Relaxed structures: amorphous Si86Ba14 oxide

A learned potential made each cell by melting and quenching, and DFT then relaxed it at 0 K.

A cell of the glass, with its volume free (Ba5O65Si30), relaxed in r2SCAN+rVV10:
100
Lattice="11.4284 0 0 0 11.4284 0 0 0 11.4284" pbc="T T T"
O 10.53 1.325 0.018
O 0.002 8.073 0.08
O 9.15 3.727 0.154
O 7.338 8.611 0.375
O 9.483 10.375 0.527
O 1.818 4.485 0.553
O 2.377 7.157 0.76
O 10.143 5.924 0.88
Si 10.468 0.128 1.073
Si 1.898 0.646 1.143
O 1.497 2.174 1.189
Si 8.476 9.311 1.287
O 0.597 11.08 1.264
Si 10.755 7.358 1.373
O 5.557 1.592 1.584
O 9.468 8.168 1.895
Si 1.941 3.682 1.963
O 3.169 0.475 2.173
Si 2.067 6.774 2.321
O 9.886 0.72 2.445
O 3.464 3.134 2.377
Si 4.207 1.697 2.534
O 0.447 7.086 2.503
O 7.782 10.061 2.513
O 2.393 5.249 2.755
O 0.585 3.55 2.928
O 2.988 7.732 3.242
Ba 8.299 5.651 3.746
O 7.042 0.729 3.778
Si 10.268 0.525 3.997
O 4.732 1.747 4.049
Si 7.695 10.706 3.995
O 6.718 3.511 4.088
O 0.169 11.031 4.078
Si 0.282 3.114 4.424
Si 6.315 2.014 4.453
O 10.515 2.016 4.599
O 6.273 6.926 4.579
Ba 4.292 4.897 4.696
O 9.483 7.571 4.734
O 9.119 11.079 4.707
Si 3.105 8.231 4.803
O 2.054 9.475 4.901
O 6.992 9.626 4.939
O 1.644 2.386 4.999
O 4.566 8.906 5.106
O 11.284 4.466 5.211
Si 6.078 8.335 5.313
Si 0.757 10.254 5.37
O 2.944 6.974 5.766
O 6.407 1.783 6.049
Si 10.141 7.995 6.089
O 3.416 0.745 6.221
O 11.179 9.284 6.174
Si 1.954 1.411 6.262
O 0.954 0.112 6.424
Si 11.192 5.154 6.685
O 11.015 6.742 6.709
O 6.36 8.105 6.965
O 9.046 8.406 7.246
O 3.746 4.317 7.306
O 9.885 4.42 7.332
Si 6.373 1.007 7.437
Si 3.862 11.119 7.397
O 5.482 11.077 7.372
O 1.122 4.854 7.479
O 3.035 9.786 7.518
O 1.777 2.348 7.566
O 7.833 6.051 7.602
Si 7.715 7.683 7.785
Si 2.332 3.859 7.87
O 7.855 0.821 8.092
Ba 3.728 7.502 8.171
Si 8.73 4.91 8.34
O 5.932 2.054 8.612
O 3.423 0.512 8.777
O 7.641 3.78 8.762
Ba 0.812 10.427 9.002
Si 7.677 2.106 9.174
O 9.323 2.18 9.444
O 7.653 7.964 9.371
O 2.452 3.962 9.509
Ba 5.163 4.391 9.632
O 9.469 5.519 9.663
O 2.001 8.455 9.834
O 1.023 6.049 10.155
Si 3.795 0.672 10.308
O 11.424 3.523 10.277
O 5.445 6.974 10.341
Si 1.263 4.485 10.502
Si 10.108 2.695 10.727
Si 6.915 7.427 10.733
O 7.126 1.899 10.793
O 4.34 2.157 10.828
Si 1.414 7.457 10.908
O 5.173 11.366 10.855
O 2.433 0.222 11.062
Si 9.094 5.32 11.232
Si 5.739 1.387 11.427
O 7.644 6.042 11.396

A cell of the glass, with its volume free (Ba5O65Si30), relaxed in r2SCAN+rVV10:
100
Lattice="11.2844 0 0 0 11.2844 0 0 0 11.2844" pbc="T T T"
O 6.419 7.312 0.078
O 10.42 7.391 0.11
O 2.449 0.4 0.234
O 7.354 0.617 0.207
O 10.463 10.581 0.223
O 0.741 5.236 0.336
Si 5.819 5.884 0.395
O 3.532 9.267 0.458
O 4.937 0.102 1.007
Si 8.481 4.844 0.99
O 6.849 4.853 1.099
Si 3.443 10.76 1.119
O 8.504 8.76 1.182
O 0.312 1.436 1.263
O 2.958 4.185 1.318
Si 6.322 0.791 1.439
O 9.191 3.516 1.409
Si 9.575 7.647 1.527
Si 10.662 0.15 1.602
O 4.65 6.137 1.563
O 8.996 6.153 1.835
O 6.194 2.308 1.944
O 9.317 0.744 2.278
Si 3.787 5.048 2.401
Ba 6.123 8.538 2.377
O 0.026 10.5 2.718
O 3.031 10.654 2.66
O 6.9 11.168 2.68
O 10.485 8.058 2.858
Si 6.048 3.16 3.327
O 4.705 4.042 3.258
Si 8.329 0.087 3.411
O 2.77 5.81 3.393
Ba 10.093 3.171 3.605
O 7.305 4.161 3.662
Si 10.515 9.457 3.705
O 8.949 9.959 3.887
O 6.679 6.841 4.115
Si 3.232 10.047 4.188
O 2.055 8.951 4.445
O 4.647 9.357 4.379
O 6.01 2.08 4.525
O 0.322 5.268 4.454
O 8.347 1.137 4.625
Si 7.447 5.546 4.557
O 9.08 5.649 4.698
Si 1.934 5.556 4.757
O 2.993 0.033 5.207
O 11.183 9.71 5.165
Si 10.473 5.963 5.432
O 2.473 4.216 5.451
O 10.856 7.491 5.581
Si 1.033 8.331 5.597
O 1.986 6.863 5.679
Si 7.043 1.793 5.782
O 0.476 2.421 5.821
O 6.863 5.202 6.055
O 8.311 2.915 6.212
Ba 5.038 7.541 6.278
O 6.966 0.314 6.501
Si 1.748 3.163 6.472
Ba 10.277 0.617 6.588
Si 3.112 0.545 6.733
O 2.939 2.133 6.884
O 10.415 5.301 6.9
O 6.114 2.716 6.965
Si 7.188 3.916 6.99
O 1.365 8.724 7.155
O 4.458 11.248 7.423
O 1.765 11.261 7.537
Si 6.046 10.934 7.702
O 1.267 4.043 7.791
O 4.391 5.72 7.852
O 6.372 9.384 7.893
Si 11.21 4.813 8.227
O 7.742 4.58 8.348
Si 1.394 9.863 8.255
O 11.129 10.011 8.874
O 10.209 3.746 8.959
O 6.491 0.495 9.054
O 0.093 6.117 9.217
Si 4.101 5.825 9.377
O 2.452 9.571 9.413
O 9.057 0.148 9.458
Si 8.699 3.982 9.509
O 3.978 7.437 9.82
Ba 7.969 8.279 9.838
O 0.332 1.003 9.948
O 8.085 2.542 9.895
Si 7.698 0.995 9.965
O 2.745 5.147 10.012
Si 10.562 11.072 9.979
O 5.241 5.167 10.358
Si 2.92 8.437 10.477
O 8.72 5.13 10.645
O 1.758 2.893 10.798
Si 0.385 6.578 10.765
O 1.595 7.636 10.907
Si 1.269 1.455 11.214
Si 2.094 4.391 11.258

A cell of the glass, with its volume free (Ba5O65Si30), relaxed in r2SCAN+rVV10:
100
Lattice="11.5435 0 0 0 11.5435 0 0 0 11.5435" pbc="T T T"
Si 7.067 4.939 0.008
Si 3.543 0.522 0.231
O 7.716 8.795 0.172
O 0.255 10.142 0.375
Ba 6.87 1.599 0.471
Si 10.038 4.527 0.491
O 10.071 2.894 0.629
O 10.202 8.012 0.64
O 8.528 5.062 0.657
O 5.254 8.27 0.662
Si 10.627 1.404 0.821
O 4.117 5.925 0.777
O 9.344 0.353 1.005
O 4.774 11.331 0.964
O 6.132 4.309 1.19
Si 2.618 3.078 1.272
Si 11.261 8.996 1.335
O 2.738 1.435 1.36
Si 6.704 8.47 1.422
O 10.861 5.175 1.709
O 1.018 8.186 1.779
Si 4.803 4.97 1.903
O 1.245 3.49 2.003
O 3.825 3.706 2.155
O 6.496 9.845 2.287
O 11.163 0.93 2.354
O 7.257 7.343 2.365
O 10.464 9.844 2.531
Si 5.337 10.965 2.515
Si 9.887 11.379 2.482
Si 0.484 4.728 2.735
O 6.308 0.726 2.87
O 1.446 5.972 3.039
Si 1.739 7.565 3.086
O 3.347 7.715 3.093
O 5.104 5.761 3.285
O 4.136 10.729 3.47
O 8.779 11.512 3.617
O 8.082 2.559 3.681
Ba 1.961 0.262 3.899
Si 7.539 1.102 3.92
O 11.395 4.231 4.128
Si 4.335 6.936 4.126
O 1.079 8.428 4.269
Ba 8.563 8.461 4.331
O 5.245 8.004 4.971
O 1.425 2.29 5.219
O 3.398 6.184 5.197
O 6.989 0.756 5.383
Ba 8.85 4.324 5.429
Si 0.549 3.587 5.514
Si 1.4 9.046 5.772
O 3.019 9.123 5.863
O 0.809 10.519 5.888
O 9.906 6.92 5.973
Si 4.596 9.015 6.142
O 7.808 9.829 6.098
O 1.478 4.755 6.199
O 5.267 10.467 6.235
O 10.828 3.273 6.444
Si 6.815 11.009 6.384
Si 2.932 5.331 6.479
O 4.093 4.186 6.749
O 0.835 7.878 6.743
Si 10.842 7.496 7.127
Ba 0.494 1.173 7.472
O 4.753 8.309 7.606
O 10.327 8.936 7.75
O 6.997 0.176 7.837
O 6.581 3.654 7.754
O 2.965 6.302 7.796
Si 5.108 4.315 8.007
O 5.47 5.882 8.247
O 9.63 11.438 8.31
O 10.935 6.454 8.399
Si 4.298 7.004 8.416
O 8.584 2.244 8.548
O 8.809 4.873 8.534
Si 8.212 0.63 8.788
Si 7.816 3.621 8.824
Si 10.332 10.077 8.851
O 2.24 2.107 8.985
O 4.436 3.711 9.34
O 0.312 10.614 9.344
Si 9.844 5.832 9.378
Si 3.297 2.719 9.952
O 4.098 7.306 9.997
O 8.962 6.995 10.097
O 9.616 9.554 10.177
O 7.878 0.415 10.292
O 7.246 3.798 10.362
O 10.547 4.936 10.554
O 4.237 1.558 10.736
Si 0.819 11.129 10.807
O 6.335 6.233 10.968
Si 9.068 8.315 11.034
O 2.427 11.174 11.001
O 0.118 1.033 11.177
O 2.652 3.507 11.267
Si 4.906 6.966 11.346
